Relaxed point defects in Zr6Ni16Si7 (Fm-3m)

Each is one defect in a periodic cell, named by the atoms that it adds and removes. Nearby atoms may have rearranged, and its site needn't be the most stable one. Unless it was free, the lattice is the bulk crystal's, which may come from another functional.

One Zr vacancy (Ni32Si14Zr11), relaxed in r2SCAN:
57
Lattice="5.6944 0 5.6944 0 -5.6944 -5.6944 17.0833 17.0833 11.3889" pbc="T T T"
Ni 1.927 -3.764 -3.767
Ni 3.756 -3.765 -1.93
Ni 1.927 -1.928 -1.93
Ni 4.33 -1.359 -1.343
Zr 5.706 -3.359 0
Si 2.863 -2.778 0
Si 5.683 -0.006 0.006
Ni 10.04 4.346 1.348
Ni 4.336 -1.351 1.351
Ni 7.046 -1.357 1.357
Ni 4.33 1.343 1.359
Ni 7.04 1.336 1.358
Ni 9.454 1.921 1.937
Ni 7.615 3.765 1.929
Si 5.694 -2.843 2.843
Si 2.863 0 2.778
Si 8.548 -0.001 2.921
Si 5.681 2.843 2.851
Si 11.38 2.842 2.852
Si 8.543 5.694 2.852
Zr 11.388 5.694 3.322
Zr 5.706 0 3.359
Ni 7.617 1.937 3.757
Ni 9.454 3.757 3.774
Ni 13.323 7.623 3.766
Ni 10.007 1.337 4.357
Ni 7.04 4.337 4.358
Si 8.548 2.774 5.695
Zr 11.386 3.321 5.696
Zr 9.025 5.68 5.709
Zr 13.761 5.696 5.693
Zr 11.388 8.067 5.695
Si 8.543 8.536 5.695
Si 14.246 8.549 5.694
Ni 15.742 7.056 7.034
Ni 12.737 10.046 7.037
Ni 9.455 3.765 7.623
Ni 13.315 7.625 7.626
Ni 15.148 9.457 7.626
Zr 17.1 11.391 8.03
Zr 11.386 5.693 8.067
Si 17.086 8.547 8.536
Si 14.246 11.39 8.535
Ni 15.155 7.626 9.457
Ni 13.315 9.457 9.459
Ni 15.742 10.049 10.028
Ni 18.434 10.047 10.027
Ni 15.752 12.747 10.031
Ni 18.436 12.749 10.029
Ni 12.731 7.03 10.053
Si 17.086 11.393 11.385
Zr 20.417 11.403 11.375
Zr 17.1 14.747 11.387
Ni 18.434 12.751 12.73
Ni 20.846 13.325 13.313
Ni 19.019 15.151 13.322
Ni 20.846 15.159 15.147

One Ni vacancy (Ni31Si14Zr12), relaxed in r2SCAN:
57
Lattice="5.6944 0 5.6944 0 -5.6944 -5.6944 17.0833 17.0833 11.3889" pbc="T T T"
Ni 1.932 -3.763 -3.783
Si 0.001 -2.851 -2.851
Ni 3.766 -3.733 -1.936
Ni 1.962 -1.928 -1.936
Si 5.642 -0.053 -0.051
Zr 5.672 -3.262 -0.034
Zr 2.432 -0.023 -0.034
Si 8.538 2.843 0.005
Ni 7.029 -1.349 1.333
Ni 4.345 1.335 1.333
Ni 7.024 1.329 1.34
Ni 4.347 -1.348 1.396
Ni 10.044 4.349 1.351
Ni 9.464 1.938 1.936
Ni 7.633 3.77 1.936
Si 2.844 0.001 2.843
Si 8.511 0.01 2.819
Si 5.704 2.817 2.819
Zr 5.697 0.003 3.342
Zr 11.393 5.699 3.323
Ni 7.636 1.942 3.765
Ni 9.477 3.782 3.765
Ni 13.319 7.624 3.768
Ni 10.042 1.403 4.345
Ni 7.097 4.348 4.345
Si 8.544 2.85 5.692
Zr 11.393 3.341 5.704
Zr 9.035 5.699 5.704
Zr 13.747 5.692 5.702
Zr 11.386 8.052 5.702
Si 14.232 8.537 5.705
Ni 15.732 7.046 7.045
Ni 12.74 10.038 7.045
Ni 13.31 7.615 7.632
Ni 15.153 9.458 7.629
Ni 9.459 3.764 7.654
Zr 17.088 11.394 8.034
Zr 11.358 5.664 8.145
Si 14.238 5.704 8.544
Si 11.398 8.543 8.544
Si 17.085 8.548 8.545
Si 14.242 11.39 8.545
Ni 15.154 7.63 9.463
Ni 13.324 9.459 9.463
Ni 15.742 10.047 10.043
Ni 18.432 10.041 10.043
Ni 15.735 12.737 10.043
Ni 18.428 12.734 10.02
Ni 12.728 7.034 10.058
Si 17.086 11.392 11.388
Zr 20.408 11.392 11.386
Si 19.913 14.218 11.393
Zr 17.087 14.713 11.386
Ni 18.433 12.739 12.73
Ni 20.848 13.321 13.325
Ni 19.015 15.153 13.325
Ni 20.847 15.153 15.171

One Si vacancy (Ni32Si13Zr12), relaxed in r2SCAN:
57
Lattice="5.6944 0 5.6944 0 -5.6944 -5.6944 17.0833 17.0833 11.3889" pbc="T T T"
Ni 1.94 -3.754 -3.774
Ni 3.774 -3.754 -1.94
Ni 1.94 -1.921 -1.94
Ni 4.373 -1.321 -1.324
Zr 5.697 -3.322 -0.002
Si 2.851 -2.843 -0.005
Zr 2.372 0.002 -0.002
Si 8.538 2.843 0.005
Ni 4.379 -1.316 1.316
Ni 7.018 -1.321 1.321
Ni 4.373 1.324 1.321
Ni 7.016 1.321 1.324
Ni 10.034 4.34 1.355
Ni 9.449 1.921 1.94
Ni 7.615 3.754 1.94
Si 5.7 -2.843 2.843
Si 2.851 0.005 2.843
Si 8.542 0 2.847
Si 5.694 2.847 2.847
Si 11.384 2.843 2.851
Si 8.538 5.689 2.851
Zr 5.697 0.002 3.322
Zr 11.387 5.692 3.326
Ni 7.629 1.935 3.76
Ni 9.449 3.754 3.774
Ni 13.318 7.624 3.765
Ni 10.065 1.321 4.373
Ni 7.016 4.371 4.373
Si 8.542 2.847 5.694
Zr 11.387 3.322 5.697
Zr 9.017 5.692 5.697
Zr 13.758 5.692 5.697
Zr 11.387 8.063 5.697
Si 14.236 8.542 5.694
Ni 15.733 7.042 7.045
Ni 12.736 10.039 7.045
Ni 9.454 3.76 7.629
Ni 13.313 7.619 7.638
Ni 15.154 9.459 7.624
Zr 11.387 5.692 8.067
Zr 17.085 11.391 8.063
Si 17.083 8.542 8.542
Si 14.236 11.389 8.542
Ni 15.14 7.619 9.465
Ni 13.313 9.445 9.465
Ni 15.733 10.039 10.042
Ni 18.434 10.042 10.039
Ni 15.736 12.739 10.039
Ni 18.438 12.743 10.034
Ni 12.705 7.01 10.073
Si 17.083 11.389 11.389
Zr 20.409 11.391 11.387
Zr 17.085 14.715 11.387
Ni 18.434 12.739 12.736
Ni 20.853 13.332 13.313
Ni 19.027 15.159 13.313
Ni 20.853 15.159 15.14
